Relaxed crystal structures

LiNbO3 (Cmme), relaxed in r2SCAN:
{"group": "Cmme", "cell": {"a": 10.163, "b": 5.866, "c": 6.196}, "sites": [["Li", "4b", 0.25, 0, 0.5], ["Nb", "4g", 0, 0.25, 0.1943], ["O", "4c", 0, 0, 0], ["O", "8n", 0.1438, 0.25, 0.3616]]}

LiNbO3 (I4mm), relaxed in r2SCAN:
{"group": "I4mm", "cell": {"a": 3.786, "c": 10.112}, "sites": [["Li", "2a", 0, 0, 0], ["Nb", "2a", 0, 0, 0.3576], ["O", "2a", 0, 0, 0.1855], ["O", "4b", 0, 0.5, 0.4164]]}

LiNbO3 (P42/mnm), relaxed in r2SCAN:
{"group": "P4_2/mnm", "cell": {"a": 9.869, "c": 3.938}, "sites": [["Li", "4f", 0.3672, 0.3672, 0], ["Nb", "4f", 0.1077, 0.1077, 0], ["O", "4f", 0.234, 0.234, 0], ["O", "4g", 0.0973, 0.9027, 0], ["O", "4g", 0.4017, 0.5983, 0]]}

LiNbO3 (Ama2), relaxed in r2SCAN:
{"group": "Ama2", "cell": {"a": 3.757, "b": 12.93, "c": 10.239}, "sites": [["Li", "4b", 0.25, 0.7583, 0.868], ["Nb", "4b", 0.25, 0.1103, 0.0713], ["O", "4b", 0.25, 0.9407, 0.061], ["O", "4b", 0.25, 0.2002, 0.9363], ["O", "4b", 0.25, 0.1797, 0.2191]]}

LiNbO3 (I4/m), relaxed in r2SCAN:
{"group": "I4/m", "cell": {"a": 13.894, "c": 3.758}, "sites": [["Li", "8h", 0.4784, 0.1344, 0], ["Nb", "8h", 0.6604, 0.2015, 0], ["O", "8h", 0.7893, 0.2955, 0], ["O", "8h", 0.6154, 0.0774, 0], ["O", "8h", 0.5507, 0.2611, 0]]}

LiNbO3 (I4/mcm), relaxed in r2SCAN:
{"group": "I4/mcm", "cell": {"a": 11.171, "c": 5.552}, "sites": [["Li", "8h", 0.3448, 0.8448, 0], ["Nb", "8h", 0.1181, 0.6181, 0], ["O", "8h", 0.2281, 0.7281, 0], ["O", "16j", 0.3328, 0, 0.25]]}

LiNbO3 (Cm), relaxed in r2SCAN:
{"group": "Cm", "cell": {"a": 24.376, "b": 3.801, "c": 7.46, "beta": 106.8}, "sites": [["Li", "2a", 0.9426, 0.5, 0.971], ["Li", "2a", 0.9389, 0.5, 0.4609], ["Li", "2a", 0.129, 0, 0.1693], ["Li", "2a", 0.1276, 0, 0.641], ["Nb", "2a", 0.0085, 0, 0.2824], ["Nb", "2a", 0.0038, 0, 0.7731], ["Nb", "2a", 0.1986, 0.5, -0.0292], ["Nb", "2a", 0.3195, 0, 0.0916], ["O", "2a", 0.9864, 0.5, 0.26], ["O", "2a", 0.9782, 0.5, 0.7509], ["O", "2a", 0.9822, 0, 1.0081], ["O", "2a", 0.9774, 0, 0.4975], ["O", "2a", 0.0843, 0, 0.3604], ["O", "2a", 0.0785, 0, 0.8348], ["O", "2a", 0.1535, 0.5, 0.1253], ["O", "2a", 0.1579, 0.5, 0.7277], ["O", "2a", 0.2233, 0, 0.0003], ["O", "2a", 0.2896, 0.5, 0.0596], ["O", "2a", 0.3631, 0, 0.3261], ["O", "2a", 0.366, 0, 0.9485]]}

LiNbO3 (Fmm2), relaxed in r2SCAN:
{"group": "Fmm2", "cell": {"a": 5.503, "b": 18.336, "c": 10.064}, "sites": [["Li", "4a", 0, 0, 0.356], ["Li", "8b", 0.25, 0.25, 0.2053], ["Nb", "4a", 0, 0, -0.0022], ["Nb", "8c", 0, 0.1432, 0.4533], ["O", "4a", 0, 0, 0.171], ["O", "16e", 0.2449, 0.0728, 0.9415], ["O", "8c", 0, 0.1968, 0.6023], ["O", "8c", 0, 0.2021, 0.3116]]}

LiNbO3 (C2/m), relaxed in r2SCAN:
{"group": "C2/m", "cell": {"a": 16.558, "b": 3.771, "c": 15.085, "beta": 132.66}, "sites": [["Li", "4i", 0.9181, 0.5, 0.1935], ["Li", "4i", 0.2474, 0.5, 0.5679], ["Nb", "4i", 0.0162, 0, 0.1384], ["Nb", "4i", 0.0258, 0, 0.3939], ["O", "2a", 0, 0, 0], ["O", "2c", 0, 0, 0.5], ["O", "4i", -0.0468, 0, 0.221], ["O", "4i", -0.0329, 0.5, 0.1094], ["O", "4i", -0.014, 0.5, 0.361], ["O", "4i", 0.1573, 0, 0.2644], ["O", "4i", 0.1726, 0, 0.4873]]}

LiNbO3 (Ima2), relaxed in r2SCAN:
{"group": "Ima2", "cell": {"a": 5.361, "b": 12.501, "c": 10.37}, "sites": [["Li", "4a", 0, 0, 0], ["Li", "4b", 0.25, 0.3354, 0.0636], ["Nb", "4b", 0.25, 0.2065, 0.8361], ["Nb", "4b", 0.25, 0.7563, 0.0732], ["O", "4b", 0.25, 0.0762, 0.9034], ["O", "4b", 0.25, 0.8984, 0.0767], ["O", "8c", 0.0044, 0.2828, -0.0561], ["O", "8c", 0.0047, 0.2961, 0.1951]]}

LiNbO3 (C2/m), relaxed in r2SCAN:
{"group": "C2/m", "cell": {"a": 11.293, "b": 3.713, "c": 6.415, "beta": 114.03}, "sites": [["Li", "4i", 0.1957, 0, 0.1898], ["Nb", "4i", 0.4885, 0, 0.2467], ["O", "4i", 0.0439, 0, 0.2674], ["O", "4i", 0.3692, 0, 0.9425], ["O", "4i", 0.3748, 0, 0.3857]]}
